Relaxed surfaces of InGaRh2 (Fm-3m)

Miller indices refer to the conventional cell with roughly a = 6.2 Å. A slab's termination, or an adsorbate's site, needn't be the most stable one. Unless it was free, the lattice is the bulk crystal's, which may come from another functional.

A (110) slab (4 Ga, 4 In and 8 Rh atoms), relaxed in RPBE:
16
Lattice="4.4815 0 0 0 6.3378 0 0 0 21.0623" pbc="T T F"
In 0 0 6.849
Ga 0 3.169 7.183
Rh 2.241 1.592 7.31
Rh 2.241 4.746 7.31
Ga 2.241 0 9.372
Rh 0 1.565 9.426
Rh 0 4.773 9.426
In 2.241 3.169 9.452
In 0 0 11.61
Rh 2.241 1.604 11.636
Rh 2.241 4.733 11.636
Ga 0 3.169 11.69
Rh 0 1.577 13.752
Rh 0 4.761 13.752
Ga 2.241 0 13.879
In 2.241 3.169 14.213

A (110) slab with H added as an adsorbate (8 Ga, 1 H, 8 In and 16 Rh atoms), relaxed in RPBE with the first 16 atoms held:
33
Lattice="4.4815 6.3378 0 -4.4815 6.3378 0 0 0 21.0623" pbc="T T F"
In 0 0 5.599
In 0 6.338 5.599
Ga 0 3.169 5.933
Ga 0 9.507 5.933
Rh -2.241 4.746 6.06
Rh 2.241 4.746 6.06
Rh -2.241 7.93 6.06
Rh 2.241 7.93 6.06
Ga -2.241 6.338 8.122
Ga 2.241 6.338 8.122
Rh 0 1.565 8.176
In -2.241 3.169 8.202
In 2.241 3.169 8.202
Rh 0 4.773 8.176
Rh 0 7.902 8.176
Rh 0 11.111 8.176
In 0 0 10.372
Ga 0 3.149 10.44
Rh -2.25 4.729 10.39
Rh 2.251 4.728 10.39
In 0.001 6.338 10.356
Rh -2.25 7.947 10.39
Rh 2.251 7.948 10.39
Ga 0 9.527 10.44
Rh 0 4.718 12.484
Rh 0 7.957 12.484
Rh 0 1.484 12.598
Ga -2.163 6.338 12.595
Ga 2.167 6.338 12.595
Rh 0 11.192 12.598
In -2.241 3.169 13.027
In 2.241 3.169 13.027
H -4.46 6.338 13.623

A (110) slab with H added as an adsorbate (8 Ga, 1 H, 8 In and 16 Rh atoms), relaxed in RPBE with the first 16 atoms held:
33
Lattice="4.4815 6.3378 0 -4.4815 6.3378 0 0 0 21.0623" pbc="T T F"
In 0 0 5.599
In 0 6.338 5.599
Ga 0 3.169 5.933
Ga 0 9.507 5.933
Rh -2.241 4.746 6.06
Rh 2.241 4.746 6.06
Rh -2.241 7.93 6.06
Rh 2.241 7.93 6.06
Ga -2.241 6.338 8.122
Ga 2.241 6.338 8.122
Rh 0 1.565 8.176
In -2.241 3.169 8.202
In 2.241 3.169 8.202
Rh 0 4.773 8.176
Rh 0 7.902 8.176
Rh 0 11.111 8.176
Ga 0 3.159 10.438
Rh -2.204 4.733 10.379
Rh 2.204 4.733 10.379
In 0 6.354 10.373
Rh -2.244 7.943 10.392
Rh 2.244 7.943 10.392
Ga 0 9.514 10.439
In 0 12.667 10.36
Rh 0 1.575 12.501
Rh 0 7.954 12.509
Rh 0 11.091 12.484
Rh 0 4.825 12.615
Ga -2.243 6.332 12.643
Ga 2.243 6.332 12.643
In -2.226 3.198 12.987
In 2.226 3.198 12.987
H 0 5.001 14.202
